Relaxed surfaces of Ca11Bi10 (I4/mmm)

Miller indices refer to the conventional cell with roughly a = 12.3 Å, c = 17.8 Å. A slab's termination, or an adsorbate's site, needn't be the most stable one. Unless it was free, the lattice is the bulk crystal's, which may come from another functional.

A (323) slab (80 Bi and 88 Ca atoms), relaxed in r2SCAN+rVV10 with the first 72 atoms held:
168
Lattice="21.2493 0 0 -3.8237 21.1358 0 0 0 26.817" pbc="T T F"
Bi 13.585 3.257 11.282
Ca 13.467 20.018 11.309
Bi -1.761 10.129 11.395
Ca 12.926 10.552 11.378
Ca 7.392 14.738 11.404
Bi 18.648 2.144 11.497
Ca 8.989 6.051 11.451
Ca 4.602 17.672 11.464
Ca 16.737 15.155 11.567
Ca 6.657 0.168 11.738
Ca 4.768 10.74 11.726
Bi 2.295 5.029 11.816
Bi 10.716 13.651 11.815
Ca 1.054 12.211 11.921
Bi 16.619 20.524 11.929
Ca 16.526 5.109 11.958
Bi -2.863 17.932 11.95
Bi 6.864 3.668 12.064
Bi 15.285 12.29 12.063
Ca 10.922 17.152 12.141
Ca 12.812 6.58 12.153
Ca 0.842 2.164 12.312
Ca 8.59 11.268 12.428
Bi -1.069 15.175 12.382
Ca 9.153 20.783 12.415
Ca 10.188 2.581 12.476
Ca 4.654 6.768 12.501
Bi 19.34 7.191 12.484
Bi 3.994 14.063 12.597
Ca 0.289 18.437 12.57
Bi 3.593 0.495 12.674
Bi 7.179 8.368 12.837
Ca 16.343 8.993 12.891
Bi 15.903 1.648 13.026
Bi 7.819 17.506 13.069
Ca 18.252 12.383 13.386
Ca 13.391 14.55 13.431
Bi 2.575 9.427 13.748
Bi 19.563 4.15 13.791
Ca 15.301 17.94 13.926
Bi 3.215 18.565 13.98
Bi 10.625 5.302 14.143
Ca 10.105 8.496 14.247
Bi 6.4 12.87 14.22
Ca 4.03 3.216 14.342
Bi 12.303 19.743 14.333
Ca 5.74 20.166 14.316
Ca 1.24 6.15 14.402
Bi 11.463 11.758 14.435
Ca 1.804 15.665 14.389
Ca 13.375 3.633 14.505
Ca -0.528 9.782 14.676
Ca -2.418 20.353 14.664
Bi 7.354 2.129 14.753
Bi 16.358 14.643 14.754
Ca 18.941 0.689 14.859
Bi 15.024 6.41 14.888
Bi 13.257 9.002 14.867
Ca 9.34 14.722 14.896
Bi 11.923 0.768 15.001
Bi -0.322 13.282 15.002
Ca 7.56 5.63 15.079
Ca 5.626 16.194 15.091
Bi 16.818 3.653 15.32
Ca 14.906 11.778 15.25
Ca 5.791 9.261 15.353
Ca 3.002 12.195 15.413
Ca -2.532 16.381 15.439
Bi 12.155 16.804 15.422
Ca 1.404 20.882 15.366
Bi 0.632 2.541 15.535
Ca 18.176 6.915 15.508
Ca 7.582 14.506 7.737
Bi 8.371 5.819 8.004
Bi 14.205 20.211 8.013
Bi 13.072 11.335 8.069
Bi -0.195 7.171 8.153
Bi 0.478 13.453 8.319
Bi 16.841 15.092 8.283
Ca 4.115 19.515 8.324
Ca -0.519 10.233 8.365
Bi 5.663 0.605 8.525
Ca 19.783 1.493 8.47
Ca 2.459 5.594 8.512
Ca 12.292 8.364 8.53
Ca 12.256 17.871 8.517
Bi 5.476 16.54 8.626
Bi 1.379 2.437 8.927
Bi 17.639 4.18 8.946
Ca 14.538 5.036 8.869
Ca 12.073 1.312 9.234
Ca 8.117 2.66 9.185
Bi 2.387 11.038 9.199
Ca 15.991 11.093 9.232
Ca 10.196 11.901 9.153
Bi 10.175 15.448 9.187
Ca 16.058 1.422 9.283
Ca -1.53 16.278 9.291
Bi 11.157 4.52 9.415
Bi 4.206 8.222 9.394
Bi 18.845 12.969 9.36
Ca 4.105 13.724 9.406
Bi 5.804 5.522 9.462
Ca 18.247 7.433 9.477
Ca 7.352 8.726 9.534
Bi 6.966 12.008 9.529
Ca 16.185 18.223 9.48
Bi 1.344 18.73 9.505
Ca 13.508 14.034 9.602
Bi 10.371 20.069 9.651
Ca 7.971 18.126 9.803
Ca -1.317 20.687 9.876
Bi 15.07 7.874 10.142
Ca -0.637 4.844 10.28
Ca 4.174 2.766 10.396
Bi 1.35 15.534 10.641
Bi 5.933 20.934 10.706
Bi 10.386 8.906 10.872
Ca 1.206 8.252 10.963
Bi 13.926 16.809 11.176
Bi 17.717 10.124 15.641
Bi 0.008 18.027 15.945
Ca 9.187 18.681 15.854
Bi 4.461 5.999 16.111
Bi 9.044 11.399 16.176
Ca 10.044 3.031 16.421
Ca 14.854 0.954 16.537
Bi 16.573 19.059 16.675
Ca 11.711 6.246 16.941
Ca 2.423 8.807 17.014
Bi 0.022 6.864 17.166
Ca 18.135 12.899 17.215
Bi 9.05 8.203 17.312
Ca 15.458 8.71 17.337
Bi 3.428 14.925 17.288
Ca 3.041 18.207 17.283
Ca 13.396 19.5 17.34
Bi 8.414 0.275 17.355
Bi 3.061 1.277 17.402
Ca 6.289 13.209 17.411
Bi 6.187 18.711 17.423
Ca 19.409 4.375 17.534
Ca 11.924 10.655 17.526
Bi 12.798 13.964 17.457
Ca 6.101 3.138 17.632
Ca 2.145 4.486 17.583
Bi 0.219 11.485 17.63
Ca 15.653 15.84 17.585
Bi 8.007 15.895 17.618
Ca 0.198 15.032 17.664
Ca 20.929 0.762 17.948
Bi 17.828 1.617 17.871
Bi 12.838 3.36 17.89
Bi 4.918 10.393 18.191
Ca 11.758 0.203 18.305
Ca 15.684 4.304 18.347
Bi 8.554 5.193 18.292
Ca 19.387 9.062 18.3
Ca -1.898 18.569 18.287
Ca 6.279 7.418 18.493
Bi 14.802 11.841 18.534
Bi 9.916 13.48 18.498
Ca 10.913 16.7 18.452
Bi -2.678 15.598 18.748
Bi 10.589 19.762 18.664
Bi 17.438 6.722 18.804
Bi 2.022 21.114 18.813
Ca 2.812 12.427 19.08

A (321) slab (80 Bi and 88 Ca atoms), relaxed in r2SCAN+rVV10 with the first 79 atoms held:
168
Lattice="12.3568 0 0 -5.5168 32.0716 0 0 0 29.7089" pbc="T T F"
Ca -0.232 30.177 11.806
Ca 7.194 11.45 11.882
Bi -3.417 30.815 11.931
Bi 4.211 9.535 12.21
Ca 1.026 10.173 12.336
Ca 5.957 28.9 12.259
Bi 0.819 21.63 12.478
Bi 8.193 21.699 12.498
Bi 0.265 13.62 12.572
Ca 4.619 22.1 12.61
Ca 0 0.754 12.707
Bi 0.132 7.113 12.903
Ca 3.631 12.628 13.023
Bi 10.257 2.875 13.088
Bi 4.126 4.842 13.083
Ca 5.692 15.833 13.109
Ca 2.921 31.887 13.095
Bi -1.92 11.214 13.236
Ca -1.548 24.166 13.188
Ca 7.072 3.485 13.312
Bi 2.103 24.575 13.302
Ca 3.919 1.355 13.526
Ca 9.255 14.234 13.472
Bi 5.188 25.748 13.631
Bi -4.13 26.498 13.841
Ca 2.656 18.82 13.945
Ca 9.677 5.941 13.999
Bi 8.496 8.961 14.235
Ca -0.497 16.689 14.159
Bi -1.044 27.671 14.169
Ca 2.606 28.081 14.284
Ca 0.883 4.341 14.362
Ca 2.944 7.547 14.449
Bi 2.449 15.332 14.389
Bi 8.675 17.3 14.384
Ca -1.862 20.36 14.376
Bi 6.443 13.062 14.568
Ca 6.575 19.421 14.765
Bi 6.311 6.555 14.899
Ca -3.56 30.147 14.862
Bi 5.222 30.547 14.974
Bi 0.24 30.617 14.993
Ca 5.549 10.002 15.136
Ca 7.459 23.347 15.212
Bi 2.364 10.64 15.261
Bi 4.476 21.432 15.54
Ca -0.619 8.725 15.589
Ca 1.291 22.07 15.665
Bi 1.617 1.525 15.827
Bi 6.6 1.455 15.808
Ca 10.4 1.925 15.939
Bi 0.529 25.517 15.902
Ca 0.265 12.651 16.036
Bi 0.397 19.01 16.233
Ca 8.702 11.712 16.425
Bi -1.835 14.772 16.417
Bi 4.391 16.739 16.412
Ca 3.896 24.525 16.352
Ca 5.957 27.73 16.439
Ca 4.234 3.991 16.517
Bi 7.884 4.4 16.632
Ca 7.337 15.382 16.641
Bi -1.656 23.111 16.565
Ca -2.837 26.131 16.802
Ca 4.184 13.252 16.856
Bi 10.97 5.574 16.96
Bi 1.652 6.323 17.17
Ca -2.415 17.838 17.329
Ca 2.921 30.717 17.275
Bi 4.737 7.496 17.498
Ca -0.232 28.586 17.489
Ca 8.388 7.906 17.613
Bi 8.76 20.858 17.565
Ca 3.919 0.185 17.706
Ca 1.148 16.238 17.692
Bi 2.714 27.229 17.718
Bi -3.417 29.197 17.713
Ca 3.209 19.443 17.778
Bi 6.708 24.958 17.898
Bi 11.132 3.849 7.484
Ca 1.914 4.879 7.914
Ca 8.119 6.902 8.229
Bi 4.667 6.721 8.403
Bi -0.592 6.759 8.356
Bi 8.628 18.974 8.503
Ca 4.561 10.027 9.116
Bi 0.857 10.124 9.112
Ca 6.381 16.803 9.149
Ca -5.21 30.286 9.099
Bi 0.085 1.646 9.216
Bi 7.928 9.846 9.302
Bi 6.723 27.304 9.509
Bi 4.195 23.064 9.626
Bi 1.681 12.966 9.832
Ca 6.519 20.75 9.816
Ca 3.246 0.857 9.87
Ca -2.018 12.001 9.869
Bi -1.879 24.607 9.99
Ca 9.064 2.28 10.05
Ca 5.343 4.222 10.192
Bi 4.748 13.879 10.224
Ca 2.528 20.246 10.2
Ca -1.945 21.132 10.23
Ca 1.149 23.873 10.199
Bi 4.661 31.436 10.402
Bi 8.077 14.494 10.517
Bi -1.187 15.304 10.484
Ca 3.933 26.275 10.524
Ca 2.371 7.182 10.611
Bi 0.291 26.949 10.701
Ca 11.517 4.776 10.858
Bi 6.13 1.183 11.041
Bi 8.351 5.361 10.954
Ca 10.224 8.396 11.029
Ca -2.92 27.55 10.993
Bi 2.069 3.462 11.077
Ca 7.291 24.618 11.083
Ca 2.395 16.14 11.182
Bi 2.726 29.116 11.262
Ca 6.399 7.64 11.418
Ca 9.07 17.824 11.376
Bi -0.009 18.626 11.495
Bi 4.813 18.553 11.554
Ca 2.3 9.621 18.087
Bi -1.291 10.309 18.203
Bi 6.488 18.491 18.182
Bi 6.152 10.422 18.27
Ca 6.842 31.418 18.258
Ca 5.807 21.792 18.375
Ca 0.847 3.3 18.542
Ca 0.497 24.602 18.829
Ca 6.933 1.987 19.01
Bi 10.061 1.434 19.096
Ca -0.085 20.203 19.135
Bi 2.7 22.529 19.059
Bi 2.031 13.479 19.17
Bi 6.834 13.541 19.264
Ca -3.164 23.615 19.299
Bi 4.06 3.029 19.548
Ca -2.213 14.334 19.451
Ca 4.395 15.933 19.612
Ca -0.482 7.453 19.719
Ca 4.246 25.3 19.79
Bi 0.73 30.894 19.779
Ca 9.704 4.593 19.85
Bi 4.748 28.561 19.895
Ca -4.665 27.465 19.98
Bi 6.467 5.188 20.143
Bi 7.686 16.529 20.15
Bi -1.058 17.382 20.222
Bi -1.528 26.474 20.187
Ca 2.875 5.849 20.349
Bi 2.137 0.673 20.386
Bi 2.007 17.978 20.447
Ca 8.853 10.918 20.498
Ca 4.305 11.81 20.494
Ca 5.696 8.264 20.628
Ca 1.464 28.019 20.555
Ca -2.209 29.903 20.656
Bi 8.7 7.491 20.839
Ca 0.359 11.28 20.831
Ca 3.732 31.226 21.017
Bi 2.672 9.024 21.179
Bi 0.087 4.799 21.345
Ca 0.558 15.122 21.628
Bi 6.947 30.426 21.645
Ca 12.037 1.8 21.724
Bi -1.745 12.985 22.249

A (114) slab (60 Bi and 66 Ca atoms), relaxed in r2SCAN+rVV10 with the first 42 atoms held:
126
Lattice="17.287 0 0 8.6435 19.4119 0 0 0 26.2652" pbc="T T F"
Bi 17.287 18.719 11.442
Bi 17.287 9.064 11.541
Ca 15.117 11.495 11.531
Ca 19.457 11.495 11.531
Bi 12.965 13.892 11.492
Bi 21.609 13.892 11.492
Ca 15.117 16.288 11.453
Ca 19.457 16.288 11.453
Bi 5.642 3.01 12.092
Bi 11.645 3.01 12.092
Ca 8.644 9.356 12.114
Ca 8.644 2.828 12.185
Bi 5.107 9.425 12.248
Bi 12.18 9.425 12.248
Bi 8.644 15.208 12.344
Bi 17.287 2.34 12.434
Ca 5.693 6.236 12.491
Ca 11.594 6.236 12.491
Bi 17.287 13.81 13.058
Ca 11.594 16.292 13.177
Ca 22.98 16.292 13.177
Ca 6.474 12.455 13.41
Ca 10.813 12.455 13.41
Bi 2.249 0.337 13.458
Ca 5.846 0.337 13.458
Ca 11.441 0.337 13.458
Bi 15.038 0.337 13.458
Ca 15.117 7.63 13.505
Ca 19.457 7.63 13.505
Ca 2.951 3.794 13.738
Ca 14.336 3.794 13.738
Bi 8.644 6.275 13.857
Ca 14.336 13.85 14.424
Ca 20.238 13.85 14.424
Bi 8.644 17.746 14.481
Bi 17.287 4.877 14.571
Bi 13.75 10.661 14.667
Bi 20.824 10.661 14.667
Ca 17.287 17.258 14.73
Ca 17.287 10.729 14.802
Bi 14.285 17.075 14.823
Bi 20.289 17.075 14.823
Bi 4.204 2.321 7.531
Bi 13.083 2.321 7.531
Bi 17.287 6.952 7.759
Ca 11.245 19.031 7.777
Ca 23.329 19.031 7.777
Ca 15.336 4.466 7.922
Ca 19.238 4.466 7.922
Bi 8.644 17.148 7.99
Bi 14.19 10.947 8.184
Bi 20.384 10.947 8.184
Ca 17.287 10.717 8.273
Bi 13.962 17.149 8.264
Bi 20.612 17.149 8.264
Bi 8.644 9.594 8.647
Ca 14.412 13.971 8.588
Ca 20.162 13.971 8.588
Ca 17.287 16.991 8.617
Bi 8.644 3.105 8.768
Ca 5.738 4.468 9.128
Ca 11.549 4.468 9.128
Bi 17.287 2.021 9.243
Ca 14.8 8.189 9.41
Ca 19.774 8.189 9.41
Ca 6.327 0.78 9.5
Ca 10.96 0.78 9.5
Bi 6.265 7.928 9.619
Bi 11.023 7.928 9.619
Ca 10.739 15.523 9.709
Ca 23.835 15.523 9.709
Ca 5.684 11.349 9.795
Ca 11.603 11.349 9.795
Bi 17.287 13.985 9.813
Bi 8.644 5.829 10.323
Ca 3.002 2.135 10.521
Ca 14.285 2.135 10.521
Bi 8.644 12.46 10.571
Bi 12.429 18.305 10.778
Bi 22.145 18.305 10.778
Bi 3.055 5.513 10.903
Bi 14.232 5.513 10.903
Ca 17.287 5.602 10.912
Ca 8.644 18.542 10.899
Bi 8.644 1.478 15.263
Ca 6.46 8.517 15.347
Ca 10.827 8.517 15.347
Ca 6.448 3.845 15.364
Ca 10.839 3.845 15.364
Bi 4.273 6.221 15.448
Bi 13.014 6.221 15.448
Bi 8.644 11.022 15.461
Ca 17.287 1.445 15.781
Ca 8.644 14.784 16.041
Bi 3.708 1.713 16.218
Bi 13.579 1.713 16.218
Bi 17.287 14.092 16.211
Bi 11.741 14.662 16.245
Bi 22.833 14.662 16.245
Ca 11.549 17.923 16.418
Ca 23.025 17.923 16.418
Bi 17.287 7.454 16.614
Bi 8.644 6.156 17.023
Ca 2.383 4.535 17.139
Ca 14.904 4.535 17.139
Ca 5.589 11.732 17.123
Ca 11.698 11.732 17.123
Ca 6.521 0.12 17.196
Ca 10.766 0.12 17.196
Ca 14.338 8.68 17.174
Ca 20.236 8.68 17.174
Bi 15.248 11.952 17.345
Bi 19.326 11.952 17.345
Bi 8.644 18.113 17.544
Ca 14.796 15.53 17.635
Ca 19.778 15.53 17.635
Ca 8.644 3.143 18.229
Ca 5.81 6.125 18.334
Ca 11.477 6.125 18.334
Ca 8.644 9.167 18.349
Bi 17.287 17.44 18.292
Bi 5.383 2.975 18.58
Bi 11.904 2.975 18.58
Bi 17.287 10.029 18.633
Bi 5.566 9.16 18.786
Bi 11.721 9.16 18.786

A (110) slab (40 Bi and 44 Ca atoms), relaxed in r2SCAN+rVV10 with the first 46 atoms held:
84
Lattice="12.3568 0 0 -0.2646 12.354 0 0 0 32.307" pbc="T T F"
Ca 8.438 0.799 11.814
Ca 11.474 3.901 11.814
Ca 0.619 8.453 11.814
Ca 3.654 11.554 11.814
Bi 5.757 1.511 13.984
Bi 10.739 1.583 13.984
Ca 1.957 1.999 13.984
Ca 8.123 4.144 13.984
Bi 4.473 4.569 13.984
Bi 1.387 5.788 13.984
Bi 10.705 6.566 13.984
Bi 7.62 7.784 13.984
Ca 3.969 8.21 13.984
Ca 10.136 10.355 13.984
Bi 1.353 10.771 13.984
Bi 6.335 10.843 13.984
Ca 8.438 0.799 16.154
Ca 11.474 3.901 16.154
Bi 6.046 6.177 16.233
Ca 0.619 8.453 16.154
Ca 3.654 11.554 16.154
Ca 0 0 16.781
Ca 5.285 2.794 16.934
Ca 2.68 5.343 16.934
Ca 9.412 7.011 16.934
Ca 6.808 9.56 16.934
Bi 2.1 2.145 16.985
Bi 9.992 10.209 16.985
Bi 8.231 4.038 17.521
Bi 3.861 8.315 17.521
Bi 6.178 0 18.305
Bi -0.132 6.177 18.305
Bi 10.172 2.139 19.09
Bi 1.92 10.215 19.09
Bi 3.946 4.032 19.625
Bi 8.146 8.322 19.625
Ca 3.366 0.834 19.677
Ca 0.761 3.383 19.677
Ca 11.331 8.971 19.677
Ca 8.726 11.52 19.677
Ca 6.046 6.177 19.83
Bi 0 0 20.378
Ca 6.929 2.276 20.457
Ca 9.965 5.377 20.457
Ca 2.127 6.976 20.457
Ca 5.163 10.078 20.457
Bi 12.304 0.051 7.465
Bi 3.813 4.302 7.943
Bi 7.873 8.45 7.943
Ca 2.364 7.133 8.097
Ca 5.011 9.838 8.097
Ca 3.316 0.984 8.284
Ca 0.665 3.388 8.339
Ca 6.621 5.615 8.342
Ca 11.179 9.018 8.284
Ca 8.719 11.617 8.339
Bi 1.741 10.391 8.865
Bi 10.408 1.908 9.243
Bi 6.148 0.046 9.543
Bi 12.178 6.206 9.543
Bi 8.308 3.963 10.703
Bi 3.812 8.364 10.734
Ca 5.339 2.812 10.867
Ca 9.395 6.956 10.867
Bi 2.192 2.173 10.982
Ca 2.692 5.302 11.031
Ca 6.849 9.549 11.031
Bi 9.967 10.116 10.982
Ca -0.258 12.348 11.064
Bi 6.062 6.161 11.583
Ca 10.338 1.976 22.358
Bi 4.439 7.75 22.527
Ca 1.984 10.153 22.495
Ca 3.871 4.436 22.645
Bi 0.457 4.549 22.649
Ca 7.74 8.389 22.645
Bi 7.554 11.799 22.649
Bi 4.508 0.497 22.679
Bi 1.427 1.45 22.661
Bi 11.692 7.836 22.679
Bi 10.673 10.896 22.661
Bi 7.811 4.449 22.882
Ca 6.772 1.825 24.262
Ca 10.413 5.544 24.262

A (321) slab (80 Bi and 88 Ca atoms), relaxed in r2SCAN+rVV10 with the first 68 atoms held:
168
Lattice="12.3568 0 0 -5.5168 32.0716 0 0 0 28.7149" pbc="T T F"
Bi 0.132 7.113 11.86
Bi 10.257 2.875 12.045
Bi 4.126 4.842 12.04
Ca 3.631 12.628 11.98
Ca 5.692 15.833 12.066
Ca -1.548 24.166 12.145
Ca 2.921 31.887 12.052
Bi -1.92 11.214 12.193
Ca 7.072 3.485 12.269
Bi 2.103 24.575 12.259
Ca 9.255 14.234 12.429
Ca 3.919 1.355 12.483
Bi 5.188 25.748 12.588
Bi -4.13 26.498 12.798
Ca 2.656 18.82 12.902
Ca 9.677 5.941 12.956
Ca -0.497 16.689 13.116
Bi -1.044 27.671 13.126
Bi 8.496 8.961 13.192
Ca 2.606 28.081 13.241
Ca 0.883 4.341 13.319
Bi 2.449 15.332 13.346
Bi 8.675 17.3 13.341
Ca -1.862 20.36 13.333
Ca 2.944 7.547 13.406
Bi 6.443 13.062 13.525
Ca 6.575 19.421 13.722
Ca -3.56 30.147 13.819
Bi 6.311 6.555 13.856
Bi 5.222 30.547 13.931
Bi 0.24 30.617 13.95
Ca 5.549 10.002 14.093
Bi 2.364 10.64 14.218
Ca 7.459 23.347 14.169
Ca -0.619 8.725 14.546
Bi 4.476 21.432 14.497
Ca 1.291 22.07 14.622
Bi 1.617 1.525 14.784
Bi 6.6 1.455 14.765
Ca 10.4 1.925 14.896
Bi 0.529 25.517 14.859
Ca 0.265 12.651 14.993
Bi 0.397 19.01 15.19
Ca 3.896 24.525 15.309
Ca 8.702 11.712 15.382
Bi -1.835 14.772 15.374
Bi 4.391 16.739 15.369
Ca 5.957 27.73 15.396
Ca 4.234 3.991 15.474
Bi -1.656 23.111 15.522
Bi 7.884 4.4 15.589
Ca 7.337 15.382 15.598
Ca 4.184 13.252 15.813
Ca -2.837 26.131 15.759
Bi 10.97 5.574 15.917
Bi 1.652 6.323 16.127
Ca 2.921 30.717 16.232
Ca -2.415 17.838 16.286
Ca -0.232 28.586 16.446
Bi 4.737 7.496 16.455
Bi 8.76 20.858 16.522
Ca 8.388 7.906 16.57
Ca 1.148 16.238 16.649
Ca 3.919 0.185 16.663
Ca 3.209 19.443 16.735
Bi 2.714 27.229 16.675
Bi -3.417 29.197 16.67
Bi 6.708 24.958 16.855
Bi -0.913 29.558 7.371
Ca -4.796 30.152 7.945
Bi 0.038 1.613 7.995
Ca 1.884 30.895 7.967
Bi 0.706 9.918 8.117
Bi 7.889 9.959 8.332
Ca 4.718 10.769 8.318
Bi 6.763 27.247 8.416
Bi 4.098 23.02 8.541
Ca 3.379 0.489 8.671
Ca -2.067 12.114 8.797
Bi 1.623 12.745 8.829
Bi -1.937 24.477 8.905
Ca 6.226 20.849 8.985
Ca 9.158 2.244 9.147
Bi 0.482 27.33 9.108
Bi 4.925 31.428 9.131
Ca 5.388 4.044 9.234
Bi 4.697 13.851 9.224
Ca 2.465 20.239 9.218
Ca 1.095 24.01 9.195
Ca 4.012 26.25 9.383
Bi 7.973 14.661 9.474
Bi 8.35 5.377 9.591
Bi -1.312 15.365 9.559
Ca -1.777 21.463 9.563
Ca -2.73 27.524 9.707
Ca -0.764 4.633 9.813
Ca 2.469 7.048 9.799
Bi 2.14 3.312 9.891
Bi 6.237 1.133 9.981
Ca 10.215 8.598 9.998
Ca 2.385 16.085 10.093
Ca 7.383 24.645 10.064
Bi 2.824 29.062 10.299
Ca 8.727 17.737 10.382
Bi -0.215 18.593 10.363
Ca 6.732 7.822 10.51
Bi 4.808 18.529 10.51
Ca -0.214 30.046 10.795
Bi -3.321 30.635 10.826
Ca 7.216 11.643 10.854
Bi 4.185 9.416 11.068
Ca 6.132 28.795 11.202
Ca 1.019 10.198 11.299
Ca 0.055 0.745 11.46
Bi 0.262 13.611 11.51
Bi 0.752 21.547 11.502
Bi 8.046 21.564 11.469
Ca 4.431 22.476 11.68
Ca 2.409 9.596 17.035
Bi -1.207 10.507 17.246
Bi 6.088 10.525 17.213
Bi 6.578 18.46 17.205
Ca 6.785 31.326 17.255
Ca 5.821 21.874 17.416
Ca 0.708 3.276 17.513
Bi 2.655 22.655 17.647
Bi 10.161 1.437 17.889
Ca 7.054 2.025 17.92
Ca -0.376 20.429 17.861
Bi 2.032 13.543 18.205
Ca 0.108 24.25 18.205
Ca -1.887 14.335 18.333
Bi 4.016 3.01 18.416
Bi 7.055 13.479 18.351
Ca 4.455 15.987 18.621
Ca -0.543 7.426 18.65
Ca -3.375 23.473 18.717
Bi 0.603 30.939 18.733
Bi 4.7 28.76 18.824
Ca 4.371 25.023 18.915
Ca 7.604 27.439 18.902
Ca 9.57 4.548 19.008
Bi -1.51 26.695 19.124
Ca 8.617 10.608 19.152
Bi 8.152 16.707 19.155
Bi -1.133 17.411 19.241
Ca 2.828 5.822 19.331
Ca 5.745 8.062 19.52
Ca 4.375 11.833 19.497
Bi 2.143 18.221 19.491
Ca 1.452 28.028 19.48
Bi 1.915 0.644 19.584
Bi 6.358 4.742 19.607
Ca -2.318 29.828 19.568
Ca 0.614 11.222 19.73
Bi 8.777 7.594 19.81
Bi 5.217 19.327 19.886
Ca 8.907 19.957 19.918
Ca 3.461 31.583 20.044
Bi 2.742 9.051 20.174
Bi 0.077 4.825 20.299
Ca 2.122 21.303 20.397
Bi -1.05 22.112 20.383
Bi 6.134 22.154 20.598
Ca 4.956 1.176 20.748
Bi 6.802 30.459 20.72
Ca 11.636 1.92 20.77
Bi 7.753 2.514 21.344

A (213) slab (60 Bi and 66 Ca atoms), relaxed in r2SCAN+rVV10 with the first 50 atoms held:
126
Lattice="12.3568 0 0 6.0461 26.6561 0 0 0 27.5051" pbc="T T F"
Ca 13.24 13.802 11.544
Bi 14.542 21.288 11.516
Ca 6.311 4.256 11.61
Ca 7.072 19.039 11.654
Ca 2.944 1.246 11.75
Bi 10.783 24.852 11.819
Ca 2.392 9.273 11.983
Ca 5.427 22.586 11.966
Ca 14.434 24.754 12.233
Ca 4.234 15.856 12.284
Ca 10.23 4.681 12.533
Ca 13.24 18.023 12.55
Bi 7.884 15.758 12.697
Ca 9.677 12.708 12.766
Ca 6.311 9.698 12.906
Ca 11.595 21.57 12.863
Ca 11.738 0.152 12.972
Bi 16.483 19.321 13
Bi 8.496 1.514 13.155
Bi 12.489 11.181 13.26
Ca 10.23 8.902 13.539
Bi 8.411 21.37 13.482
Bi 4.211 3.56 13.649
Bi 12.911 6.627 13.728
Bi 6.311 13.197 13.74
Bi 7.928 6.61 13.798
Bi 10.97 15.475 13.883
Ca 9.677 18.449 14.134
Ca 5.549 0.655 14.23
Ca 4.354 6.514 14.203
Ca 1.026 3.459 14.292
Ca 8.267 24.257 14.32
Ca 2.944 12.322 14.388
Bi 14.009 15.295 14.64
Bi 17.05 24.16 14.724
Bi 6.311 17.573 14.782
Bi 12.068 24.143 14.794
Bi 2.364 0.555 14.873
Bi 4.211 9.4 15.041
Ca 14.749 21.868 14.984
Bi 12.489 19.589 15.263
Bi 10.437 2.6 15.367
Bi 8.496 11.449 15.522
Ca 7.194 3.962 15.55
Ca 6.311 21.072 15.616
Ca 13.383 9.2 15.659
Bi 4.737 15.013 15.825
Ca 15.301 18.062 15.756
Ca 11.738 12.747 15.972
Ca 14.749 26.089 15.989
Bi 2.088 4.665 7.633
Ca 5.268 5.036 8.197
Bi 13.481 25.162 8.152
Ca 2.091 7.738 8.647
Bi 11.998 22.686 8.7
Ca 10.261 25.499 8.651
Ca 15.703 22.712 8.82
Ca 0.894 1.05 8.888
Bi 3.953 2.297 8.887
Ca 11.512 4.863 8.876
Bi 14.699 11.097 8.888
Ca 3.626 14.36 8.874
Bi 8.37 4.438 9.168
Bi 6.077 21.049 9.203
Ca 12.756 19.639 9.275
Ca 5.363 10.042 9.358
Bi 10.517 13.371 9.602
Bi 6.171 16.325 9.71
Bi 13.937 16.544 9.841
Ca 16.426 18.744 9.805
Bi 16.887 25.412 9.926
Ca 11.609 10.539 10.092
Ca 9.425 1.604 10.174
Ca 7.302 13.457 10.208
Ca 8.887 22.069 10.186
Ca 8.389 7.306 10.518
Ca 10.408 16.242 10.516
Bi 6.307 0.419 10.561
Bi 4.752 7.219 10.645
Bi 8.349 10.436 10.586
Bi 11.892 7.409 10.69
Bi 7.565 25.101 10.742
Ca 2.317 4.977 11.039
Bi 10.338 19.236 10.993
Bi 12.364 2.778 11.242
Bi 4.148 12.286 11.307
Ca 8.392 14.913 16.115
Ca 10.682 6.032 16.342
Bi 1.949 6.022 16.616
Ca 7.169 8.259 16.583
Ca 10.235 21.52 16.575
Ca 3.676 3.009 16.851
Ca 6.138 26.524 16.857
Ca 11.77 17.035 17.02
Bi 10.484 9.5 17.117
Ca 5.462 11.809 17.121
Bi 8.579 18.422 17.182
Ca 10.32 25.447 17.19
Bi 6.297 1.308 17.416
Bi 5.061 5.794 17.504
Bi 14.643 11.569 17.569
Bi 7.731 23.425 17.611
Bi 13.096 23.403 17.721
Bi 12.786 3.695 17.771
Ca 14.638 14.631 18.001
Ca 16.626 23.48 18.042
Ca 5.635 17.292 18.122
Bi 16.606 20.224 18.068
Ca 3.726 8.61 18.334
Ca 9.276 2.517 18.352
Bi 8.223 5.504 18.43
Ca 13.245 20.336 18.417
Ca 8.613 12.041 18.677
Bi 11.2 14.255 18.7
Bi 6.528 14.43 18.843
Bi 14.884 17.756 19.027
Ca 7.553 20.744 19.203
Bi 16.449 26.378 19.161
Ca 12.252 11.225 19.322
Bi 12.442 7.981 19.446
Bi 6.456 9.829 19.389
Bi 10.392 19.294 19.547
Ca 13.492 25.931 19.476
Ca 9.06 16.311 19.656
Ca 9.056 8.194 19.76
Bi 11.136 5.396 19.88
